Relaxed structures from a DFT study of interstitial Si in Si (Fd-3m)

They can include metastable forms, forms that only their symmetry keeps from distorting, and reference structures, such as a clean host or a free molecule. Many lattices were held, and may come from another functional. Learned potentials proposed many of the starting structures, and made any amorphous part.

A supercell with the defect (217 Si atoms, charge +2), relaxed in r2SCAN:
217
Lattice="16.3327 0 0 0 0 16.3327 0 -16.3327 0" pbc="T T T"
Si 11.566 -15.651 0.683
Si 0.684 -15.648 0.691
Si 6.136 -15.646 0.691
Si 3.409 -12.919 0.691
Si 8.848 -12.928 0.682
Si 14.289 -12.927 0.683
Si 0.68 -10.208 0.682
Si 6.127 -10.207 0.683
Si 11.566 -10.21 0.683
Si 3.404 -7.489 0.684
Si 8.846 -7.489 0.683
Si 14.284 -7.498 0.693
Si 0.676 -4.767 0.691
Si 6.128 -4.765 0.683
Si 11.557 -4.771 0.692
Si 3.407 -2.038 0.691
Si 8.847 -2.042 0.682
Si 14.287 -2.046 0.691
Si 4.767 -14.288 2.044
Si 10.207 -14.289 2.042
Si 15.649 -14.286 2.044
Si 2.043 -11.564 2.045
Si 7.487 -11.568 2.042
Si 12.928 -11.567 2.042
Si 15.654 -8.851 2.046
Si 4.767 -8.848 2.043
Si 10.208 -8.847 2.042
Si 2.046 -6.128 2.044
Si 7.488 -6.126 2.042
Si 12.928 -6.127 2.045
Si 4.769 -3.406 2.044
Si 10.203 -3.401 2.046
Si 15.652 -3.403 2.047
Si 2.043 -0.679 2.047
Si 7.491 -0.68 2.045
Si 12.926 -0.676 2.044
Si 3.405 -15.65 3.403
Si 8.847 -15.65 3.402
Si 14.289 -15.649 3.402
Si 0.68 -12.927 3.402
Si 6.127 -12.928 3.403
Si 11.567 -12.928 3.401
Si 3.405 -10.208 3.402
Si 8.847 -10.208 3.403
Si 14.288 -10.208 3.403
Si 0.68 -7.487 3.403
Si 6.127 -7.488 3.401
Si 11.566 -7.488 3.404
Si 3.405 -4.766 3.402
Si 8.847 -4.767 3.403
Si 14.288 -4.766 3.404
Si 0.681 -2.041 3.403
Si 6.127 -2.042 3.402
Si 11.567 -2.042 3.403
Si 2.046 -14.286 4.76
Si 7.488 -14.288 4.761
Si 12.928 -14.288 4.759
Si 4.766 -11.567 4.761
Si 10.208 -11.567 4.762
Si 15.653 -11.564 4.759
Si 2.043 -8.851 4.758
Si 7.488 -8.847 4.762
Si 12.929 -8.847 4.762
Si 4.767 -6.127 4.759
Si 10.207 -6.126 4.762
Si 15.649 -6.128 4.761
Si 2.043 -3.403 4.757
Si 7.491 -3.401 4.759
Si 12.927 -3.405 4.761
Si 4.769 -0.676 4.76
Si 10.204 -0.679 4.758
Si 15.652 -0.678 4.757
Si 6.128 -15.651 6.121
Si 0.677 -15.648 6.114
Si 11.558 -15.645 6.113
Si 3.404 -12.927 6.121
Si 8.846 -12.928 6.122
Si 14.285 -12.919 6.114
Si 0.68 -10.207 6.122
Si 6.127 -10.209 6.122
Si 11.567 -10.206 6.122
Si 3.41 -7.497 6.113
Si 8.848 -7.488 6.122
Si 14.29 -7.488 6.122
Si 0.685 -4.767 6.115
Si 6.136 -4.77 6.114
Si 11.566 -4.764 6.122
Si 3.407 -2.046 6.114
Si 8.847 -2.042 6.122
Si 14.288 -2.037 6.114
Si 4.772 -14.282 7.476
Si 10.205 -14.288 7.482
Si 15.661 -14.271 7.465
Si 2.045 -11.565 7.481
Si 7.488 -11.567 7.483
Si 12.928 -11.564 7.482
Si 4.767 -8.85 7.482
Si 10.207 -8.847 7.483
Si 15.649 -8.849 7.481
Si 2.034 -6.146 7.463
Si 7.49 -6.126 7.483
Si 12.923 -6.132 7.477
Si 4.785 -3.394 7.465
Si 10.206 -3.405 7.481
Si 15.636 -3.419 7.467
Si 2.06 -0.663 7.467
Si 7.489 -0.676 7.481
Si 12.909 -0.687 7.464
Si 3.411 -15.643 8.837
Si 8.846 -15.65 8.844
Si 14.224 -15.588 8.782
Si 0.676 -12.92 8.842
Si 6.128 -12.927 8.845
Si 11.558 -12.918 8.84
Si 3.405 -10.209 8.844
Si 8.847 -10.208 8.844
Si 14.289 -10.207 8.844
Si 0.685 -7.496 8.843
Si 6.137 -7.497 8.84
Si 11.566 -7.488 8.846
Si 3.469 -4.833 8.781
Si 8.848 -4.766 8.844
Si 14.283 -4.772 8.838
Si 0.681 -2.042 8.797
Si 6.135 -2.046 8.843
Si 11.559 -2.037 8.843
Si 2.102 -3.463 10.149
Si 2.06 -14.272 10.19
Si 7.489 -14.287 10.203
Si 12.909 -14.269 10.214
Si 4.769 -11.566 10.203
Si 10.204 -11.564 10.206
Si 15.651 -11.563 10.206
Si 2.043 -8.853 10.206
Si 7.492 -8.851 10.206
Si 12.927 -8.849 10.204
Si 4.786 -6.147 10.215
Si 10.206 -6.128 10.204
Si 15.636 -6.142 10.19
Si 7.492 -3.403 10.206
Si 12.913 -3.419 10.19
Si 4.781 -0.663 10.189
Si 10.203 -0.679 10.206
Si 15.594 -0.623 10.151
Si 0.681 -15.601 11.569
Si 6.134 -15.649 11.572
Si 11.558 -15.648 11.564
Si 3.407 -12.919 11.573
Si 8.847 -12.928 11.569
Si 14.287 -12.92 11.564
Si 0.681 -10.208 11.569
Si 6.127 -10.208 11.569
Si 11.567 -10.208 11.569
Si 3.407 -7.497 11.565
Si 8.847 -7.488 11.569
Si 14.288 -7.497 11.574
Si 0.681 -4.816 11.57
Si 6.136 -4.768 11.565
Si 11.558 -4.767 11.573
Si 0.682 -2.046 11.568
Si 3.454 -2.042 11.57
Si 8.847 -2.042 11.568
Si 14.24 -2.042 11.57
Si 4.784 -14.271 12.921
Si 10.205 -14.286 12.932
Si 15.635 -14.272 12.946
Si 2.043 -11.563 12.931
Si 7.491 -11.565 12.928
Si 12.926 -11.566 12.932
Si 4.769 -8.85 12.933
Si 10.203 -8.851 12.929
Si 15.652 -8.853 12.931
Si 2.061 -6.144 12.947
Si 7.489 -6.129 12.933
Si 12.909 -6.146 12.921
Si 4.783 -3.421 12.947
Si 10.202 -3.403 12.931
Si 7.492 -0.679 12.93
Si 12.912 -0.662 12.947
Si 15.591 -3.464 12.994
Si 2.099 -0.623 12.989
Si 8.848 -15.65 14.293
Si 14.282 -15.642 14.299
Si 0.685 -12.92 14.295
Si 6.135 -12.92 14.297
Si 11.566 -12.927 14.292
Si 3.405 -10.208 14.293
Si 8.847 -10.209 14.294
Si 14.288 -10.21 14.294
Si 0.676 -7.497 14.295
Si 6.128 -7.49 14.292
Si 11.557 -7.498 14.298
Si 3.413 -4.774 14.301
Si 8.846 -4.767 14.294
Si 0.68 -2.041 14.344
Si 6.135 -2.037 14.294
Si 11.558 -2.046 14.294
Si 3.467 -15.589 14.358
Si 14.225 -4.831 14.358
Si 2.035 -14.27 15.673
Si 7.49 -14.288 15.654
Si 12.922 -14.282 15.66
Si 4.767 -11.565 15.654
Si 10.207 -11.568 15.654
Si 15.649 -11.566 15.656
Si 12.928 -8.851 15.654
Si 2.046 -8.85 15.656
Si 7.488 -8.849 15.654
Si 4.773 -6.134 15.66
Si 10.204 -6.127 15.654
Si 15.662 -6.147 15.674
Si 2.06 -3.42 15.67
Si 7.489 -3.406 15.655
Si 12.908 -3.393 15.674
Si 4.786 -0.688 15.673
Si 10.206 -0.676 15.655
Si 15.634 -0.661 15.671
